Relaxed structures from a DFT study of N at the Σ5 (210)[001] symmetric tilt grain boundary in fcc Cu

They can include metastable forms and reference structures, such as a clean host or a free molecule. Learned potentials proposed many of the starting structures, and made any amorphous part.

A bicrystal and its third vector (Cu180N), relaxed in r2SCAN:
181
Lattice="10.727 0 0 3.5757 7.9954 -0.0001 0 -0.0004 24.7472" pbc="T T T"
Cu 2.683 3.892 0
Cu 6.259 3.887 0
Cu 9.832 3.893 0
Cu 4.473 7.892 0
Cu 8.044 7.891 0
Cu 11.621 7.891 0
Cu 4.47 2.347 1.134
Cu 8.045 2.345 1.133
Cu 11.62 2.348 1.133
Cu 6.258 6.344 1.133
Cu 9.829 6.344 1.133
Cu 13.41 6.345 1.133
Cu 2.681 0.76 1.672
Cu 6.256 0.76 1.673
Cu 9.833 0.759 1.669
Cu 4.471 4.755 1.668
Cu 8.044 4.757 1.671
Cu 11.62 4.757 1.667
Cu 2.68 3.193 2.562
Cu 6.259 3.191 2.567
Cu 9.832 3.193 2.563
Cu 4.47 7.192 2.561
Cu 8.045 7.192 2.563
Cu 11.62 7.19 2.559
Cu 0.892 1.556 3.403
Cu 4.468 1.555 3.406
Cu 8.046 1.554 3.405
Cu 2.681 5.55 3.399
Cu 6.256 5.553 3.402
Cu 9.834 5.553 3.402
Cu 4.469 3.974 4.153
Cu 8.044 3.973 4.156
Cu 11.619 3.974 4.156
Cu 6.256 7.973 4.157
Cu 9.833 7.971 4.155
Cu 13.407 7.971 4.153
Cu 2.681 2.378 4.969
Cu 6.257 2.373 4.973
Cu 9.832 2.377 4.97
Cu 4.468 6.375 4.964
Cu 8.044 6.371 4.964
Cu 11.621 6.374 4.965
Cu 0.891 0.775 5.781
Cu 4.468 0.77 5.782
Cu 8.047 0.774 5.786
Cu 2.682 4.771 5.778
Cu 6.255 4.769 5.778
Cu 9.832 4.77 5.78
Cu 4.469 3.171 6.557
Cu 8.044 3.175 6.562
Cu 11.618 3.177 6.558
Cu 6.254 7.172 6.555
Cu 9.833 7.173 6.554
Cu 13.409 7.176 6.559
Cu 2.676 1.574 7.372
Cu 6.258 1.563 7.384
Cu 9.834 1.577 7.378
Cu 4.468 5.572 7.365
Cu 8.04 5.572 7.365
Cu 11.624 5.572 7.365
Cu 2.686 3.972 8.174
Cu 6.252 3.968 8.175
Cu 9.83 3.976 8.186
Cu 4.469 7.974 8.182
Cu 8.037 7.968 8.176
Cu 11.626 7.971 8.184
Cu 4.47 2.384 8.944
Cu 11.62 2.402 8.948
Cu 6.247 6.392 8.943
Cu 9.831 6.399 8.927
Cu 13.417 6.4 8.944
Cu 8.04 2.391 8.951
Cu 6.246 0.736 9.793
Cu 2.681 0.76 9.771
Cu 9.84 0.771 9.79
Cu 4.469 4.757 9.762
Cu 8.018 4.767 9.756
Cu 11.644 4.777 9.756
Cu 2.708 3.187 10.647
Cu 9.834 3.179 10.643
Cu 6.225 3.175 10.657
Cu 4.471 7.192 10.668
Cu 8.008 7.195 10.661
Cu 11.653 7.199 10.664
Cu 0.927 1.58 11.228
Cu 4.457 1.586 11.235
Cu 8.019 1.575 11.229
Cu 2.712 5.593 11.23
Cu 6.227 5.586 11.23
Cu 9.83 5.685 11.188
Cu 2.67 0.031 12.373
Cu 6.246 0.063 12.373
Cu 9.845 0.052 12.373
Cu 4.464 4.025 12.373
Cu 7.892 3.989 12.374
Cu 11.773 3.997 12.373
N 9.833 4.143 12.373
Cu 0.928 1.579 13.518
Cu 4.456 1.585 13.512
Cu 8.019 1.574 13.518
Cu 2.711 5.592 13.517
Cu 6.227 5.585 13.517
Cu 9.832 5.684 13.559
Cu 2.708 3.187 14.099
Cu 6.224 3.174 14.089
Cu 9.834 3.177 14.102
Cu 4.471 7.191 14.079
Cu 8.008 7.194 14.085
Cu 11.654 7.199 14.083
Cu 6.245 0.735 14.953
Cu 2.681 0.759 14.975
Cu 9.84 0.77 14.956
Cu 4.468 4.756 14.984
Cu 8.018 4.766 14.991
Cu 11.644 4.776 14.991
Cu 4.47 2.383 15.802
Cu 8.04 2.39 15.795
Cu 11.621 2.401 15.798
Cu 6.247 6.391 15.803
Cu 9.831 6.398 15.819
Cu 13.417 6.399 15.802
Cu 2.685 3.971 16.573
Cu 6.252 3.967 16.572
Cu 9.83 3.974 16.56
Cu 4.468 7.973 16.565
Cu 8.037 7.967 16.57
Cu 11.626 7.971 16.562
Cu 2.676 1.572 17.375
Cu 6.258 1.563 17.363
Cu 9.834 1.576 17.368
Cu 4.468 5.571 17.382
Cu 8.04 5.571 17.381
Cu 11.623 5.571 17.382
Cu 4.469 3.17 18.189
Cu 8.044 3.174 18.185
Cu 11.618 3.177 18.188
Cu 6.254 7.171 18.191
Cu 9.833 7.172 18.192
Cu 13.409 7.176 18.188
Cu 0.891 0.774 18.965
Cu 4.468 0.769 18.965
Cu 8.047 0.773 18.961
Cu 2.682 4.77 18.969
Cu 6.255 4.768 18.969
Cu 9.832 4.769 18.966
Cu 2.681 2.377 19.778
Cu 6.257 2.372 19.773
Cu 9.832 2.376 19.777
Cu 4.468 6.374 19.782
Cu 8.044 6.37 19.783
Cu 11.621 6.373 19.782
Cu 4.469 3.973 20.593
Cu 8.044 3.972 20.59
Cu 11.619 3.974 20.591
Cu 6.256 7.972 20.59
Cu 9.832 7.97 20.592
Cu 13.407 7.971 20.594
Cu 0.892 1.555 21.343
Cu 4.468 1.554 21.341
Cu 8.046 1.553 21.341
Cu 2.681 5.55 21.347
Cu 6.255 5.552 21.345
Cu 9.833 5.552 21.345
Cu 2.68 3.192 22.185
Cu 6.259 3.19 22.18
Cu 9.832 3.192 22.184
Cu 4.47 7.191 22.186
Cu 8.044 7.191 22.184
Cu 11.62 7.189 22.188
Cu 2.682 0.759 23.074
Cu 6.256 0.759 23.074
Cu 9.833 0.759 23.078
Cu 4.47 4.754 23.079
Cu 8.043 4.756 23.076
Cu 11.619 4.756 23.079
Cu 4.47 2.346 23.613
Cu 8.044 2.344 23.614
Cu 11.62 2.347 23.614
Cu 6.257 6.343 23.614
Cu 9.83 6.343 23.614
Cu 13.41 6.344 23.614

A bicrystal and its third vector (Cu60N), relaxed in r2SCAN:
61
Lattice="5.3635 -3.9977 -0.0001 1.7878 3.9977 0 -0.0003 0.0004 24.8778" pbc="T T T"
Cu 0.888 -0.096 0
Cu 4.468 -0.101 0
Cu 2.677 -1.644 1.132
Cu 6.255 -1.641 1.133
Cu 4.465 -3.226 1.669
Cu 2.679 0.769 1.665
Cu 4.466 -0.79 2.558
Cu 2.68 3.206 2.561
Cu 0.892 1.569 3.402
Cu 4.468 1.573 3.404
Cu 2.681 -0.006 4.153
Cu 6.255 -0.009 4.153
Cu 4.469 -1.604 4.964
Cu 2.682 2.394 4.97
Cu 0.894 0.792 5.775
Cu 4.47 0.79 5.778
Cu 2.685 -0.802 6.556
Cu 6.257 -0.809 6.559
Cu 4.468 -2.406 7.36
Cu 2.685 1.591 7.369
Cu 0.89 -0.004 8.164
Cu 4.477 -0.007 8.181
Cu 2.693 -1.578 8.946
Cu 6.25 -1.581 8.957
Cu 2.676 0.789 9.748
Cu 4.48 -3.188 9.76
Cu 2.67 3.216 10.605
Cu 4.491 -0.786 10.659
Cu 4.442 1.659 11.231
Cu 0.923 1.589 11.266
Cu 2.515 -0.005 12.44
Cu 6.442 -0.032 12.439
N 4.486 0.131 12.439
Cu 0.922 1.588 13.613
Cu 4.441 1.659 13.648
Cu 4.49 -0.787 14.219
Cu 2.669 3.215 14.274
Cu 4.479 -3.189 15.119
Cu 2.676 0.787 15.131
Cu 2.692 -1.58 15.933
Cu 6.25 -1.583 15.921
Cu 0.889 -0.005 16.715
Cu 4.477 -0.008 16.698
Cu 4.467 -2.407 17.519
Cu 2.685 1.589 17.51
Cu 2.684 -0.803 18.322
Cu 6.256 -0.81 18.32
Cu 0.893 0.79 19.104
Cu 4.469 0.789 19.101
Cu 4.468 -1.605 19.915
Cu 2.681 2.393 19.909
Cu 2.681 -0.008 20.725
Cu 6.255 -0.01 20.726
Cu 0.891 1.568 21.477
Cu 4.467 1.571 21.475
Cu 4.466 -0.791 22.32
Cu 2.679 3.205 22.318
Cu 4.465 -3.227 23.209
Cu 2.679 0.768 23.213
Cu 2.677 -1.645 23.747
Cu 6.255 -1.642 23.746

A bicrystal and its third vector (Cu30N), relaxed in r2SCAN:
31
Lattice="3.5757 0 0 -1.7878 3.9977 0.0009 0.0001 0.0054 25.0975" pbc="T T T"
Cu -0.895 3.897 0.001
Cu 0.893 2.354 1.133
Cu 2.681 0.769 1.668
Cu -0.895 3.203 2.561
Cu 0.893 1.567 3.405
Cu 0.893 3.986 4.158
Cu -0.895 2.395 4.97
Cu 0.893 0.791 5.781
Cu 0.893 3.188 6.571
Cu 2.681 1.587 7.365
Cu -0.895 3.985 8.182
Cu 0.893 2.41 8.979
Cu 2.681 0.805 9.744
Cu -0.895 3.209 10.634
Cu 0.893 1.602 11.287
Cu 0.893 3.815 12.544
N 0.893 0.108 12.553
Cu 0.893 1.61 13.812
Cu -0.895 3.218 14.464
Cu 2.681 0.816 15.358
Cu 0.893 2.42 16.12
Cu -0.895 3.994 16.92
Cu 2.681 1.597 17.736
Cu 0.893 3.198 18.529
Cu 0.893 0.801 19.319
Cu -0.895 2.405 20.131
Cu 0.893 3.996 20.942
Cu 0.893 1.577 21.695
Cu -0.895 3.214 22.539
Cu 2.681 0.779 23.432
Cu 0.893 2.365 23.967
